Relaxed structures from a DFT study of these cases:
- MoO2Cl2 adsorbed on a full inhibitor layer of ethanol (bound by EtOH → C2H5O* + ½ H2; 5.4 per nm²) on bare Co(0001)
- the reaction MoO2Cl2 → MoO2Cl* + Cl* at a full inhibitor layer of ethanol (bound by EtOH → C2H5O* + ½ H2; 5.4 per nm²) on bare Co(0001)
- the reaction [C2H5O]* + MoO2Cl2 → Cl* + [C2H5O]MoO2Cl at a full inhibitor layer of ethanol (bound by EtOH → C2H5O* + ½ H2; 5.4 per nm²) on bare Co(0001)
- MoO2Cl2 adsorbed on a full inhibitor layer of ethanol (bound by EtOH → C2H5O* + ½ H2; 5.4 per nm²), less one molecule per cell, on bare Co(0001)
- the reaction [C2H5O]* + MoO2Cl2 → Cl* + [C2H5O]MoO2Cl* at a full inhibitor layer of ethanol (bound by EtOH → C2H5O* + ½ H2; 5.4 per nm²), less one molecule per cell, on bare Co(0001)
- the reaction MoO2Cl2 → MoO2Cl* + Cl* at a full inhibitor layer of ethanol (bound by EtOH → C2H5O* + ½ H2; 5.4 per nm²), less one molecule per cell, on bare Co(0001)
- the reaction MoO2Cl2 → MoOCl2* + O* at a full inhibitor layer of ethanol (bound by EtOH → C2H5O* + ½ H2; 5.4 per nm²), less one molecule per cell, on bare Co(0001)

They can include metastable forms and reference structures, such as a clean host or a free molecule. Learned potentials proposed many of the starting structures, and made any amorphous part.

A slab (C16Co112H40O8, net moment 203 μB), relaxed in r2SCAN+rVV10 with the first 56 atoms held:
176
Lattice="13.0347 0 0 -6.5174 11.2884 0 0 0 25" pbc="T T F"
Co 3.724 0.537 6
Co 10.242 0.537 6
Co -0.466 1.344 6
Co 6.052 1.344 6
Co 1.862 2.15 6
Co 8.38 2.15 6
Co 4.19 2.957 6
Co 10.707 2.957 6
Co 0 3.763 6
Co 6.517 3.763 6
Co 2.328 4.569 6
Co 8.845 4.569 6
Co -1.862 5.375 6
Co 4.655 5.375 6
Co 0.465 6.182 6
Co 6.983 6.182 6
Co -3.724 6.988 6
Co 2.793 6.988 6
Co -1.397 7.794 6
Co 5.121 7.794 6
Co 0.931 8.601 6
Co 7.448 8.601 6
Co -3.259 9.407 6
Co 3.259 9.407 6
Co -0.931 10.213 6
Co 5.586 10.213 6
Co -5.121 11.02 6
Co 1.397 11.02 6
Co 5.121 0.269 8.001
Co 11.638 0.269 8.001
Co 0.931 1.075 8.001
Co 7.448 1.075 8.001
Co 3.259 1.881 8.001
Co 9.776 1.881 8.001
Co -0.931 2.688 8.001
Co 5.586 2.688 8.001
Co 1.397 3.494 8.001
Co 7.914 3.494 8.001
Co 3.724 4.3 8.001
Co 10.242 4.3 8.001
Co -0.465 5.107 8.001
Co 6.052 5.107 8.001
Co 1.862 5.913 8.001
Co 8.38 5.913 8.001
Co -2.328 6.719 8.001
Co 4.19 6.719 8.001
Co 0 7.526 8.001
Co 6.517 7.526 8.001
Co -4.19 8.332 8.001
Co 2.328 8.332 8.001
Co -1.862 9.138 8.001
Co 4.655 9.138 8.001
Co 0.466 9.945 8.001
Co 6.983 9.945 8.001
Co -3.724 10.751 8.001
Co 2.793 10.751 8.001
Co 8.398 2.157 10.041
Co 10.733 2.956 10.046
Co 8.859 4.591 10.035
Co -1.835 5.382 10.03
Co 4.672 5.381 10.04
Co 0.466 6.204 10.025
Co -3.716 6.995 10.031
Co 2.817 6.996 10.038
Co 7.464 8.613 10.045
Co -3.233 9.43 10.042
Co 1.405 11.026 10.044
Co 10.253 0.546 10.059
Co 3.736 0.563 10.068
Co -0.456 1.347 10.062
Co 6.051 1.357 10.056
Co 1.85 2.171 10.105
Co 4.213 2.963 10.098
Co 0.027 3.772 10.085
Co 6.525 3.771 10.063
Co 2.335 4.557 10.079
Co 7 6.184 10.063
Co -1.38 7.823 10.077
Co 5.144 7.799 10.095
Co 0.957 8.598 10.07
Co 3.285 9.431 10.088
Co -0.92 10.237 10.103
Co 5.592 10.219 10.063
Co -5.099 11.033 10.052
Co 7.963 3.507 11.922
Co 10.238 4.311 11.924
Co 1.823 5.952 11.901
Co -2.331 6.707 11.928
Co -4.12 8.342 11.925
Co 11.636 0.252 12.01
Co 0.883 1.068 12.012
Co 7.446 1.076 11.958
Co 3.231 1.898 11.997
Co 9.776 1.94 12.006
Co -0.929 2.695 12.011
Co 3.734 4.342 12.048
Co 6.032 5.102 12.029
Co -0.484 5.172 12.027
Co 8.441 5.921 12.039
Co 4.163 6.684 12.012
Co 6.574 7.585 12.018
Co 2.388 8.349 12.02
Co 0.516 9.916 12.021
Co 6.966 9.907 12.003
Co -3.66 10.743 12.04
Co 2.737 10.755 12.033
Co 5.095 0.274 12.06
Co 5.661 2.754 12.076
Co 0.005 7.524 12.078
Co -1.851 9.141 12.084
Co 4.69 9.103 12.082
Co 1.438 3.516 12.223
O 10.241 0.604 13.403
O 7.002 6.213 13.377
O -5.119 11.006 13.394
O 6.091 1.357 13.497
O 3.049 3.172 13.499
O -0.173 3.836 13.464
O 3.706 7.961 13.468
O -0.433 8.928 13.454
H 1.942 6.23 14.532
H 7.461 0.249 14.56
C 6.941 1.213 14.642
H 7.707 1.997 14.59
H 10.467 3.621 14.646
H -2.142 5.33 14.624
H 4.103 1.924 14.716
C 10.524 0.9 14.766
H 11.483 1.43 14.798
C 3.585 2.88 14.789
C -0.461 3.996 14.845
H 3.579 5.633 14.835
C 7.055 6.264 14.795
C 3.403 7.777 14.845
H 7.088 9.807 14.845
C -5.314 10.701 14.774
C -0.477 9.038 14.869
H 4.34 3.641 15.022
H 8.339 4.553 14.984
H -3.478 9.622 14.983
H 9.754 1.582 15.144
H 6.613 4.183 15.051
C -1.904 4.37 15.088
C 2.854 6.399 15.119
H 7.818 7.001 15.078
H -2.1 7.649 15.091
H 2.674 8.538 15.138
H -1.056 9.933 15.116
H 0.654 0.243 15.235
H 0.208 4.768 15.245
H 6.083 6.619 15.158
H -0.493 6.927 15.239
H 0.549 9.186 15.233
H 4.745 10.217 15.156
H 3.168 0.051 15.377
H -0.221 3.057 15.358
C 7.375 4.901 15.363
H 4.317 7.951 15.426
C -1.092 7.806 15.485
C -3.991 10.46 15.461
H 1.753 2.11 15.59
C 4.059 10.938 15.605
H 3.071 10.482 15.672
C 2.526 2.831 15.859
H 5.399 0.578 16.033
C 6.222 1.293 15.974
H 2.06 3.805 16.004
H 5.831 2.291 16.171
H -2.107 4.433 16.161
H 2.612 6.292 16.18
H 7.412 4.933 16.455
H -4.142 10.232 16.519
H -1.148 7.905 16.573
H 4.403 11.172 16.616
H 6.936 1.049 16.766
H 2.974 2.517 16.805

A slab (C16Cl2Co112H40MoO10, net moment 202.5 μB), relaxed in r2SCAN+rVV10 with the first 56 atoms held:
181
Lattice="13.0347 0 0 -6.5174 11.2884 0 0 0 27.5" pbc="T T F"
Co 3.724 0.537 6
Co 10.242 0.537 6
Co -0.466 1.344 6
Co 6.052 1.344 6
Co 1.862 2.15 6
Co 8.38 2.15 6
Co 4.19 2.957 6
Co 10.707 2.957 6
Co 0 3.763 6
Co 6.517 3.763 6
Co 2.328 4.569 6
Co 8.845 4.569 6
Co -1.862 5.375 6
Co 4.655 5.375 6
Co 0.465 6.182 6
Co 6.983 6.182 6
Co -3.724 6.988 6
Co 2.793 6.988 6
Co -1.397 7.794 6
Co 5.121 7.794 6
Co 0.931 8.601 6
Co 7.448 8.601 6
Co -3.259 9.407 6
Co 3.259 9.407 6
Co -0.931 10.213 6
Co 5.586 10.213 6
Co -5.121 11.02 6
Co 1.397 11.02 6
Co 5.121 0.269 8.001
Co 11.638 0.269 8.001
Co 0.931 1.075 8.001
Co 7.448 1.075 8.001
Co 3.259 1.881 8.001
Co 9.776 1.881 8.001
Co -0.931 2.688 8.001
Co 5.586 2.688 8.001
Co 1.397 3.494 8.001
Co 7.914 3.494 8.001
Co 3.724 4.3 8.001
Co 10.242 4.3 8.001
Co -0.465 5.107 8.001
Co 6.052 5.107 8.001
Co 1.862 5.913 8.001
Co 8.38 5.913 8.001
Co -2.328 6.719 8.001
Co 4.19 6.719 8.001
Co 0 7.526 8.001
Co 6.517 7.526 8.001
Co -4.19 8.332 8.001
Co 2.328 8.332 8.001
Co -1.862 9.138 8.001
Co 4.655 9.138 8.001
Co 0.466 9.945 8.001
Co 6.983 9.945 8.001
Co -3.724 10.751 8.001
Co 2.793 10.751 8.001
Co 10.254 0.545 10.041
Co 3.731 0.562 10.042
Co 8.4 2.146 10.047
Co 2.332 4.567 10.041
Co 8.89 4.564 10
Co 4.651 5.394 9.991
Co 0.443 6.201 10.007
Co 6.977 6.188 10.024
Co -3.682 7.045 9.983
Co 2.809 7.002 10.033
Co -5.108 11.018 10.049
Co 1.405 11.032 10.039
Co -0.465 1.364 10.06
Co 6.046 1.381 10.078
Co 1.864 2.153 10.075
Co 4.224 2.979 10.107
Co 10.723 2.959 10.124
Co 0.015 3.777 10.091
Co 6.536 3.751 10.077
Co -1.862 5.378 10.091
Co -1.369 7.823 10.076
Co 5.169 7.791 10.113
Co 0.954 8.608 10.072
Co 7.46 8.588 10.111
Co -3.242 9.431 10.055
Co 3.287 9.418 10.079
Co -0.916 10.25 10.084
Co 5.604 10.219 10.055
Co 8.427 5.941 11.8
Co 5.93 5.092 11.943
Co 1.78 5.941 11.882
Co 5.099 0.299 12.041
Co 11.637 0.263 11.987
Co 0.876 1.091 12.001
Co 7.443 1.075 11.962
Co 3.269 1.902 11.986
Co 9.762 1.87 12.025
Co 8.011 3.533 11.962
Co 3.66 4.364 12.026
Co -2.319 6.744 11.96
Co 4.143 6.708 12.01
Co -4.122 8.34 11.996
Co 2.384 8.322 12.031
Co 4.707 9.113 12.026
Co -1.825 9.2 12.04
Co 0.51 9.92 12.022
Co 6.962 9.899 12.024
Co 2.735 10.722 12.011
Co -3.656 10.772 12.019
Co -0.882 2.714 12.083
Co 1.438 3.485 12.066
Co -0.461 5.139 12.075
Co 0.02 7.531 12.087
Co 10.282 4.279 12.162
Co 6.582 7.451 12.18
Co 5.622 2.769 12.284
O 10.199 0.465 13.422
O 2.892 3.186 13.436
O 3.754 8.073 13.445
O -5.103 11.028 13.373
O 6.159 1.292 13.483
O -1.3 4.088 13.522
O -0.445 8.912 13.452
O 8.795 4.173 13.644
O 5.867 4.285 13.73
Mo 7.369 5.319 14.012
Cl -3.445 7.209 14.007
O 6.572 7.143 14.231
H 4.781 10.449 14.546
H 7.659 2.09 14.65
H 2.783 5.978 14.636
C 10.818 0.138 14.67
C 6.867 1.337 14.737
H 6.012 9.016 14.695
C 1.477 0.008 14.776
H 3.615 0.001 14.818
H 11.61 0.869 14.847
C 3.428 7.989 14.836
H 7.735 8.724 14.797
H 7.345 0.364 14.859
H 1.359 1.084 14.916
C 2.982 3.198 14.866
C -1.516 4.464 14.895
H -2.268 5.252 14.902
C -0.296 9.074 14.865
C 6.763 8.298 15.04
H 2.438 8.434 14.978
H 0.637 9.623 15.037
H 0.858 2.983 15.12
H 3.792 3.875 15.145
H 0.508 7.103 15.136
H 3.264 2.194 15.191
H 1.426 4.642 15.177
H 4.446 6.135 15.215
H -1.122 9.697 15.222
H 10.171 2.86 15.266
H -0.584 4.881 15.276
C 3.442 6.555 15.289
H -3.617 9.744 15.28
H -5.892 10.811 15.26
H 4.145 8.589 15.402
C -3.731 10.827 15.363
C 1.67 3.622 15.471
H -1.218 7.236 15.502
C -0.26 7.745 15.579
C 11.041 3.314 15.738
H 2.572 10.619 15.669
C 9.855 0.091 15.831
H 5.554 2.655 15.81
C 5.981 1.659 15.912
H -1.216 2.563 15.885
H 5.185 0.922 16.027
H 9.369 1.051 15.997
H 3.087 6.464 16.319
Cl 7.643 4.909 16.359
H -3.665 11.108 16.418
C 6.645 8.064 16.529
H 1.712 3.575 16.562
H -0.024 7.895 16.636
H 10.731 3.689 16.716
H 3.889 11.114 16.738
H 6.589 1.656 16.821
H 5.737 7.514 16.781
H 7.493 7.506 16.918
H 6.608 9.038 17.028

A slab (C16Co112H40O8, net moment 203 μB), relaxed in r2SCAN+rVV10 with the first 56 atoms held:
176
Lattice="13.0347 0 0 -6.5174 11.2884 0 0 0 25" pbc="T T F"
Co 3.724 0.537 6
Co 10.242 0.537 6
Co -0.466 1.344 6
Co 6.052 1.344 6
Co 1.862 2.15 6
Co 8.38 2.15 6
Co 4.19 2.957 6
Co 10.707 2.957 6
Co 0 3.763 6
Co 6.517 3.763 6
Co 2.328 4.569 6
Co 8.845 4.569 6
Co -1.862 5.375 6
Co 4.655 5.375 6
Co 0.465 6.182 6
Co 6.983 6.182 6
Co -3.724 6.988 6
Co 2.793 6.988 6
Co -1.397 7.794 6
Co 5.121 7.794 6
Co 0.931 8.601 6
Co 7.448 8.601 6
Co -3.259 9.407 6
Co 3.259 9.407 6
Co -0.931 10.213 6
Co 5.586 10.213 6
Co -5.121 11.02 6
Co 1.397 11.02 6
Co 5.121 0.269 8.001
Co 11.638 0.269 8.001
Co 0.931 1.075 8.001
Co 7.448 1.075 8.001
Co 3.259 1.881 8.001
Co 9.776 1.881 8.001
Co -0.931 2.688 8.001
Co 5.586 2.688 8.001
Co 1.397 3.494 8.001
Co 7.914 3.494 8.001
Co 3.724 4.3 8.001
Co 10.242 4.3 8.001
Co -0.465 5.107 8.001
Co 6.052 5.107 8.001
Co 1.862 5.913 8.001
Co 8.38 5.913 8.001
Co -2.328 6.719 8.001
Co 4.19 6.719 8.001
Co 0 7.526 8.001
Co 6.517 7.526 8.001
Co -4.19 8.332 8.001
Co 2.328 8.332 8.001
Co -1.862 9.138 8.001
Co 4.655 9.138 8.001
Co 0.466 9.945 8.001
Co 6.983 9.945 8.001
Co -3.724 10.751 8.001
Co 2.793 10.751 8.001
Co 3.725 0.554 10.031
Co -0.444 1.342 10.038
Co 1.88 2.156 10.035
Co 10.715 2.95 10.026
Co 0.013 3.79 10.02
Co 8.835 4.571 10.033
Co -1.845 5.388 10.012
Co -3.72 6.997 10.022
Co -3.226 9.428 10.034
Co 5.597 10.219 10.049
Co 10.249 0.546 10.058
Co 6.062 1.375 10.07
Co 8.398 2.158 10.11
Co 4.213 2.974 10.066
Co 6.522 3.78 10.123
Co 2.35 4.596 10.057
Co 4.672 5.394 10.064
Co 0.482 6.209 10.086
Co 6.989 6.194 10.055
Co 2.802 6.995 10.094
Co -1.369 7.807 10.1
Co 5.14 7.789 10.102
Co 0.947 8.591 10.103
Co 7.461 8.614 10.055
Co 3.278 9.431 10.077
Co -0.907 10.212 10.067
Co -5.106 11.027 10.062
Co 1.403 11.034 10.052
Co 5.095 0.254 11.904
Co -0.89 2.715 11.908
Co 1.385 3.478 11.901
Co 10.249 4.308 11.912
Co -2.357 6.698 11.923
Co -4.119 8.347 11.922
Co 11.662 0.262 11.973
Co 0.926 1.133 12.009
Co 7.41 1.068 12.037
Co 3.275 1.897 11.98
Co 9.848 1.963 12.044
Co -0.505 5.093 11.998
Co 6.019 5.153 12.025
Co 8.441 5.891 11.997
Co 2.383 8.375 12.014
Co 4.718 9.122 12.03
Co 6.978 9.929 12.025
Co -3.669 10.759 12.026
Co 2.749 10.789 12.041
Co 7.948 3.49 12.077
Co 3.708 4.362 12.05
Co 1.855 5.868 12.071
Co 4.145 6.729 12.078
Co 6.59 7.599 12.051
Co -1.863 9.136 12.085
Co 0.498 9.95 12.063
Co 5.622 2.693 12.155
Co -0.012 7.548 12.187
O 10.355 0.633 13.434
O 7.063 6.183 13.383
O -5.104 11.07 13.38
O 7.081 2.41 13.498
O 4.001 2.987 13.479
O 0.438 5.953 13.513
O 3.722 8.23 13.482
O -0.495 8.979 13.516
H 11.877 1.51 14.492
H -1.704 4.534 14.542
H 2.306 2.558 14.552
H 5.551 0.639 14.742
C 10.996 0.881 14.686
C 3.361 2.802 14.739
H 0.74 4.308 14.701
H 3.046 9.724 14.709
C 0.295 5.309 14.78
C 7.405 6.041 14.758
C 3.56 8.757 14.795
C -5.049 11.12 14.8
C 6.807 2.376 14.893
H 7.675 4.993 14.927
C -0.557 8.851 14.934
H 3.125 4.903 15.033
H 8.3 6.646 14.951
H -2.634 8.329 14.985
H -4.818 8.999 15.03
H 2.49 0.09 15.096
H 7.245 0.291 15.067
H 0.81 0.638 15.144
H 6 3.085 15.097
H 1.85 7.552 15.14
H 6.549 9.568 15.073
H 4.834 11.214 15.087
H 3.816 1.936 15.235
H 9.764 2.534 15.242
C -1.149 5.191 15.219
H -1.647 6.163 15.22
H -0.209 7.851 15.202
H 4.553 8.943 15.221
H -2.324 10.055 15.162
C 6.428 0.975 15.305
H 5.343 5.964 15.299
H 7.695 2.712 15.434
C -1.963 9.063 15.438
H 0.137 9.573 15.376
C -5.468 9.798 15.391
H 0.873 5.868 15.524
C 3.45 4.033 15.609
C 6.252 6.463 15.633
H 6.091 7.537 15.564
C 10.079 1.575 15.659
C 2.768 7.814 15.662
H 9.195 0.97 15.868
H 3.326 6.901 15.867
H 4.466 4.209 15.962
H -1.194 4.775 16.23
H 6.207 0.919 16.375
H 2.798 3.928 16.48
H -2.003 8.958 16.526
H -5.429 9.826 16.484
H 10.602 1.762 16.601
H 2.511 8.288 16.613
H 6.439 6.204 16.679

A slab (C16Cl2Co112H40MoO10, net moment 202.8 μB), relaxed in r2SCAN+rVV10 with the first 56 atoms held:
181
Lattice="13.0347 0 0 -6.5174 11.2884 0 0 0 27.5" pbc="T T F"
Co 3.724 0.537 6
Co 10.242 0.537 6
Co -0.466 1.344 6
Co 6.052 1.344 6
Co 1.862 2.15 6
Co 8.38 2.15 6
Co 4.19 2.957 6
Co 10.707 2.957 6
Co 0 3.763 6
Co 6.517 3.763 6
Co 2.328 4.569 6
Co 8.845 4.569 6
Co -1.862 5.375 6
Co 4.655 5.375 6
Co 0.465 6.182 6
Co 6.983 6.182 6
Co -3.724 6.988 6
Co 2.793 6.988 6
Co -1.397 7.794 6
Co 5.121 7.794 6
Co 0.931 8.601 6
Co 7.448 8.601 6
Co -3.259 9.407 6
Co 3.259 9.407 6
Co -0.931 10.213 6
Co 5.586 10.213 6
Co -5.121 11.02 6
Co 1.397 11.02 6
Co 5.121 0.269 8.001
Co 11.638 0.269 8.001
Co 0.931 1.075 8.001
Co 7.448 1.075 8.001
Co 3.259 1.881 8.001
Co 9.776 1.881 8.001
Co -0.931 2.688 8.001
Co 5.586 2.688 8.001
Co 1.397 3.494 8.001
Co 7.914 3.494 8.001
Co 3.724 4.3 8.001
Co 10.242 4.3 8.001
Co -0.465 5.107 8.001
Co 6.052 5.107 8.001
Co 1.862 5.913 8.001
Co 8.38 5.913 8.001
Co -2.328 6.719 8.001
Co 4.19 6.719 8.001
Co 0 7.526 8.001
Co 6.517 7.526 8.001
Co -4.19 8.332 8.001
Co 2.328 8.332 8.001
Co -1.862 9.138 8.001
Co 4.655 9.138 8.001
Co 0.466 9.945 8.001
Co 6.983 9.945 8.001
Co -3.724 10.751 8.001
Co 2.793 10.751 8.001
Co 10.246 0.529 10.032
Co 3.705 0.555 10.01
Co 6.064 1.37 10.045
Co 10.737 2.932 10.03
Co 8.812 4.597 10.008
Co -1.829 5.39 10.017
Co 4.67 5.39 10.039
Co 2.814 6.991 10.04
Co -3.256 9.425 10.035
Co -0.91 10.23 10.043
Co -5.121 11.028 10.046
Co 1.403 11.038 10.027
Co -0.465 1.364 10.077
Co 1.856 2.164 10.081
Co 8.401 2.166 10.083
Co 4.215 2.969 10.07
Co 0.003 3.79 10.133
Co 6.53 3.783 10.101
Co 2.344 4.562 10.056
Co 0.438 6.197 10.051
Co 7.012 6.192 10.099
Co -3.722 6.983 10.073
Co -1.388 7.827 10.057
Co 5.138 7.785 10.108
Co 0.95 8.605 10.06
Co 7.464 8.603 10.066
Co 3.278 9.425 10.067
Co 5.595 10.208 10.052
Co 10.254 4.296 11.836
Co 5.073 0.302 11.889
Co 1.823 5.921 11.888
Co -2.262 6.733 11.934
Co 11.639 0.229 11.965
Co 0.888 1.109 12.005
Co 7.404 1.06 12.01
Co 3.301 1.909 11.993
Co 9.832 1.871 11.982
Co 5.978 5.138 12.02
Co 6.545 7.581 12.047
Co 2.356 8.33 11.974
Co -4.126 8.364 11.972
Co -1.846 9.2 11.997
Co 6.955 9.906 12.028
Co 0.483 9.977 12.04
Co 2.726 10.738 12.015
Co -3.69 10.782 12.003
Co -0.885 2.708 12.113
Co 5.646 2.709 12.064
Co 7.946 3.427 12.091
Co 1.454 3.49 12.065
Co 3.746 4.326 12.063
Co 4.122 6.711 12.082
Co 0.036 7.598 12.065
Co 4.676 9.1 12.056
Co -0.427 5.166 12.215
Co 8.439 5.909 12.232
O 10.205 0.482 13.424
O 9.181 4.367 13.44
O 6.859 6.183 13.433
O -0.501 8.951 13.438
O -5.121 11.046 13.375
O 7.045 2.317 13.492
O 2.94 3.152 13.483
O 3.604 8.186 13.493
Cl -3.278 7.335 13.934
Mo -2.013 4.359 14.08
O -1.336 2.773 14.179
O -0.328 5.376 14.306
H 11.951 0.667 14.506
H 4.701 10.359 14.501
C 11.001 0.136 14.575
H 2.579 9.53 14.647
H 1.665 5.166 14.66
H -1.58 10.979 14.695
H 3.869 1.854 14.771
H 8.635 2.164 14.766
C 7.561 2.344 14.828
C 3.333 2.808 14.815
H 0.739 3.676 14.799
H 5.083 4.024 14.771
H 1.406 7.306 14.771
C 3.128 8.59 14.781
C -4.995 11.276 14.783
C 6.899 6.111 14.863
C -0.616 9.071 14.859
H 2.57 0.214 14.987
H 0.932 0.877 15.038
C 0.737 4.742 15.047
H -2.685 9.628 14.978
H 6.798 5.064 15.149
H 4.834 6.594 15.111
H 5.921 7.979 15.123
H 7.428 3.348 15.235
H 7.882 6.441 15.197
H 0.35 9.411 15.244
C -1.711 10.038 15.235
H 7.06 0.314 15.287
H -0.818 8.073 15.264
H -4.923 9.18 15.266
H 2.431 2.657 15.415
C 4.219 3.864 15.419
C 2.247 7.557 15.42
H 3.987 8.79 15.428
H 3.689 4.81 15.519
C 5.803 6.948 15.454
H 6.522 9.923 15.483
H 2.806 6.649 15.641
C -5.442 10.084 15.591
C 6.902 1.312 15.701
H 5.83 1.488 15.784
C 10.335 0.471 15.887
H 9.343 0.022 15.958
H 10.251 1.549 16.026
Cl 10.191 4.809 16.272
H -1.684 10.246 16.309
H 4.57 3.556 16.408
H 1.856 7.945 16.364
C 0.607 4.947 16.538
H 5.837 6.915 16.546
H -5.223 10.25 16.649
H 10.947 0.074 16.702
H 7.337 1.349 16.703
H 0.445 5.999 16.775
H -0.225 4.377 16.948
H 1.531 4.623 17.026

A slab (C14ClCo112H35O7, net moment 202.8 μB), relaxed in r2SCAN+rVV10 with the first 56 atoms held:
169
Lattice="13.0347 0 0 -6.5174 11.2884 0 0 0 27.5" pbc="T T F"
Co 3.724 0.537 6
Co 10.242 0.537 6
Co -0.466 1.344 6
Co 6.052 1.344 6
Co 1.862 2.15 6
Co 8.38 2.15 6
Co 4.19 2.957 6
Co 10.707 2.957 6
Co 0 3.763 6
Co 6.517 3.763 6
Co 2.328 4.569 6
Co 8.845 4.569 6
Co -1.862 5.375 6
Co 4.655 5.375 6
Co 0.465 6.182 6
Co 6.983 6.182 6
Co -3.724 6.988 6
Co 2.793 6.988 6
Co -1.397 7.794 6
Co 5.121 7.794 6
Co 0.931 8.601 6
Co 7.448 8.601 6
Co -3.259 9.407 6
Co 3.259 9.407 6
Co -0.931 10.213 6
Co 5.586 10.213 6
Co -5.121 11.02 6
Co 1.397 11.02 6
Co 5.121 0.269 8.001
Co 11.638 0.269 8.001
Co 0.931 1.075 8.001
Co 7.448 1.075 8.001
Co 3.259 1.881 8.001
Co 9.776 1.881 8.001
Co -0.931 2.688 8.001
Co 5.586 2.688 8.001
Co 1.397 3.494 8.001
Co 7.914 3.494 8.001
Co 3.724 4.3 8.001
Co 10.242 4.3 8.001
Co -0.465 5.107 8.001
Co 6.052 5.107 8.001
Co 1.862 5.913 8.001
Co 8.38 5.913 8.001
Co -2.328 6.719 8.001
Co 4.19 6.719 8.001
Co 0 7.526 8.001
Co 6.517 7.526 8.001
Co -4.19 8.332 8.001
Co 2.328 8.332 8.001
Co -1.862 9.138 8.001
Co 4.655 9.138 8.001
Co 0.466 9.945 8.001
Co 6.983 9.945 8.001
Co -3.724 10.751 8.001
Co 2.793 10.751 8.001
Co 3.704 0.559 10.031
Co -0.45 1.337 10.046
Co 10.716 2.949 10.033
Co 0.03 3.776 10.016
Co -1.853 5.384 10.01
Co 4.66 5.39 10.031
Co 0.469 6.217 10.014
Co 2.816 7.001 10.044
Co 1.409 11.036 10.047
Co 10.243 0.55 10.058
Co 6.068 1.362 10.053
Co 1.867 2.156 10.107
Co 8.402 2.15 10.096
Co 4.211 2.961 10.086
Co 6.533 3.775 10.076
Co 2.347 4.571 10.068
Co 8.844 4.589 10.059
Co 7.013 6.187 10.075
Co -3.719 6.994 10.089
Co -1.389 7.808 10.079
Co 5.141 7.791 10.106
Co 0.947 8.611 10.069
Co 7.473 8.6 10.078
Co -3.251 9.416 10.056
Co 3.281 9.439 10.075
Co -0.913 10.224 10.053
Co 5.594 10.213 10.052
Co -5.112 11.023 10.058
Co 5.064 0.301 11.904
Co -0.875 2.724 11.924
Co 10.277 4.283 11.919
Co -0.443 5.111 11.93
Co 1.803 5.936 11.912
Co 11.627 0.259 11.97
Co 0.877 1.103 12.029
Co 7.396 1.056 12.042
Co 7.969 3.477 12.025
Co 5.962 5.119 11.988
Co -2.254 6.668 11.967
Co 6.539 7.576 12.038
Co -4.119 8.348 12.016
Co 2.365 8.362 11.983
Co -1.836 9.195 12.015
Co 6.951 9.904 12.017
Co -3.689 10.764 12.029
Co 2.741 10.767 12.044
Co 3.296 1.917 12.057
Co 9.845 1.948 12.069
Co 5.641 2.707 12.056
Co 1.394 3.515 12.078
Co 3.728 4.315 12.069
Co 8.425 5.857 12.141
Co 4.116 6.711 12.058
Co 0.019 7.543 12.07
Co 4.682 9.117 12.058
Co 0.489 9.966 12.061
O 7.069 2.451 13.446
O 6.854 6.152 13.392
O -0.499 8.892 13.444
O -5.144 11.011 13.391
O 10.227 0.577 13.465
O 2.754 3.228 13.466
O 3.666 8.131 13.469
Cl -3.344 7.028 13.924
C 11.032 0.508 14.647
H 11.791 1.299 14.575
H 1.481 7.16 14.646
H 5.035 10.832 14.638
C 7.319 2.491 14.848
C 6.922 6.007 14.81
C 3.237 8.389 14.803
H 2.703 9.348 14.801
H -1.724 10.755 14.768
C -5.162 11.009 14.818
C 2.489 3.186 14.865
H 5.077 4.912 14.859
C -0.592 8.941 14.869
H 7.495 0.361 14.98
H 1.533 2.667 15.009
H 8.375 2.746 14.985
H 7.624 5.197 15.028
H 6.506 9.349 14.986
H -4.827 8.902 15.074
H -2.696 9.318 15.075
H 0.657 0.494 15.153
H 3.759 1.491 15.16
H 2.363 4.215 15.219
H 7.343 6.923 15.23
H -0.717 7.915 15.234
H -4.165 11.285 15.171
H 6.718 3.297 15.28
H 2.878 6.332 15.334
H 4.929 6.619 15.257
C 2.342 7.281 15.31
H 0.355 9.332 15.255
C -1.751 9.805 15.306
H 5.907 0.995 15.436
C 5.556 5.741 15.385
H 4.125 8.505 15.44
C -5.553 9.659 15.371
C 6.977 1.174 15.495
H 4.536 3.03 15.523
C 3.601 2.477 15.599
C 10.256 0.661 15.933
H 9.785 1.641 16
H 2.972 11.182 16.035
H 1.982 7.507 16.317
H -1.701 10.003 16.381
H 7.272 1.176 16.548
H 5.622 5.506 16.452
H -5.596 9.697 16.463
H 3.35 2.357 16.656
H 10.95 0.561 16.772

A molecule (C2ClH5MoO3), relaxed in r2SCAN+rVV10:
12
C2ClH5MoO3
C 1.226 0.864 1.005
C 0.964 0.353 -0.391
O -0.443 0.4 -0.675
H 0.746 0.222 1.745
H 0.848 1.879 1.12
H 2.3 0.867 1.199
H 1.442 0.982 -1.146
H 1.324 -0.672 -0.516
Mo -1.767 -0.88 -0.506
O -3.106 -0.202 0.261
O -1.179 -2.137 0.451
Cl -2.356 -1.678 -2.547
